Relaxed crystal structures

LaAg3Sc2O6 (P63/mcm), relaxed in r2SCAN:
{"group": "P6_3/mcm", "cell": {"a": 5.883, "c": 12.412}, "sites": [["La", "2b", 0, 0, 0], ["Sc", "4d", "1/3", "2/3", 0], ["Ag", "6g", 0.3735, 0, 0.25], ["O", "12k", 0.3684, 0, 0.0838]]}

KLaAg6Sc3SbO12 (P312), relaxed in r2SCAN:
{"group": "P312", "cell": {"a": 5.835, "c": 12.57}, "sites": [["La", "1a", 0, 0, 0], ["Sc", "1c", "1/3", "2/3", 0], ["Sc", "1e", "2/3", "1/3", 0], ["K", "1b", 0, 0, 0.5], ["Sc", "1d", "1/3", "2/3", 0.5], ["Sb", "1f", "2/3", "1/3", 0.5], ["Ag", "6l", 0.3946, 0.0072, 0.2478], ["O", "6l", 0.3686, -0.0003, 0.0837], ["O", "6l", 0.4151, 0.0155, 0.4124]]}

KLaAg6Sc3SbO12 (P312), relaxed in r2SCAN:
{"group": "P312", "cell": {"a": 5.856, "c": 12.34}, "sites": [["La", "1a", 0, 0, 0], ["Sc", "1c", "1/3", "2/3", 0], ["Sc", "1e", "2/3", "1/3", 0], ["K", "1b", 0, 0, 0.5], ["Sc", "1d", "1/3", "2/3", 0.5], ["Sb", "1f", "2/3", "1/3", 0.5], ["Ag", "6l", 0.4747, 0.0019, 0.2474], ["O", "6l", 0.3672, -0.0004, 0.0855], ["O", "6l", 0.5971, 0.0161, 0.4091]]}

KLaAg6Sc3TaO12 (P312), relaxed in r2SCAN:
{"group": "P312", "cell": {"a": 5.827, "c": 12.578}, "sites": [["La", "1a", 0, 0, 0], ["Sc", "1c", "1/3", "2/3", 0], ["Sc", "1e", "2/3", "1/3", 0], ["K", "1b", 0, 0, 0.5], ["Sc", "1d", "1/3", "2/3", 0.5], ["Ta", "1f", "2/3", "1/3", 0.5], ["Ag", "6l", 0.3933, 0.0029, 0.2478], ["O", "6l", 0.3685, -0.0003, 0.0838], ["O", "6l", 0.4226, 0.0168, 0.412]]}

AgSc(TeO3)2 (P-3m1), relaxed in r2SCAN:
{"group": "P-3m1", "cell": {"a": 5.77, "c": 6.305}, "sites": [["Ag", "1a", 0, 0, 0], ["Sc", "1b", 0, 0, 0.5], ["Te", "2d", "1/3", "2/3", 0.1708], ["O", "6i", 0.1663, 0.8337, 0.2975]]}

AgSc(TeO3)2 (P-3), relaxed in r2SCAN:
{"group": "P-3", "cell": {"a": 5.672, "c": 6.319}, "sites": [["Ag", "1a", 0, 0, 0], ["Sc", "1b", 0, 0, 0.5], ["Te", "2d", "1/3", "2/3", 0.1729], ["O", "6g", 0.3326, 0.1055, 0.7017]]}

AcAg3Sc2O6 (P63/mcm), relaxed in r2SCAN:
{"group": "P6_3/mcm", "cell": {"a": 5.966, "c": 12.447}, "sites": [["Ac", "2b", 0, 0, 0], ["Sc", "4d", "1/3", "2/3", 0], ["Ag", "6g", 0.3834, 0, 0.25], ["O", "12k", 0.3779, 0, 0.0844]]}

KLaAg6Sc3NbO12 (P312), relaxed in r2SCAN:
{"group": "P312", "cell": {"a": 5.826, "c": 12.581}, "sites": [["La", "1a", 0, 0, 0], ["Sc", "1c", "1/3", "2/3", 0], ["Sc", "1e", "2/3", "1/3", 0], ["K", "1b", 0, 0, 0.5], ["Sc", "1d", "1/3", "2/3", 0.5], ["Nb", "1f", "2/3", "1/3", 0.5], ["Ag", "6l", 0.3931, 0.0025, 0.2478], ["O", "6l", 0.3685, -0.0003, 0.0838], ["O", "6l", 0.4235, 0.016, 0.4118]]}

KSmAg6Sc3NbO12 (P312), relaxed in r2SCAN:
{"group": "P312", "cell": {"a": 5.78, "c": 12.569}, "sites": [["Sm", "1a", 0, 0, 0], ["Sc", "1c", "1/3", "2/3", 0], ["Sc", "1e", "2/3", "1/3", 0], ["K", "1b", 0, 0, 0.5], ["Sc", "1d", "1/3", "2/3", 0.5], ["Nb", "1f", "2/3", "1/3", 0.5], ["Ag", "6l", 0.3881, 0.0021, 0.247], ["O", "6l", 0.3588, -0.0003, 0.0829], ["O", "6l", 0.423, 0.0154, 0.4111]]}

KNdAg6Sc3NbO12 (P312), relaxed in r2SCAN:
{"group": "P312", "cell": {"a": 5.791, "c": 12.505}, "sites": [["Nd", "1e", "2/3", "1/3", 0], ["Sc", "1c", "1/3", "2/3", 0], ["Sc", "1a", 0, 0, 0], ["K", "1b", 0, 0, 0.5], ["Sc", "1d", "1/3", "2/3", 0.5], ["Nb", "1f", "2/3", "1/3", 0.5], ["Ag", "6l", 0.3596, -0.005, 0.2476], ["O", "6l", 0.3017, -0.0314, 0.0841], ["O", "6l", 0.4211, 0.0159, 0.4111]]}
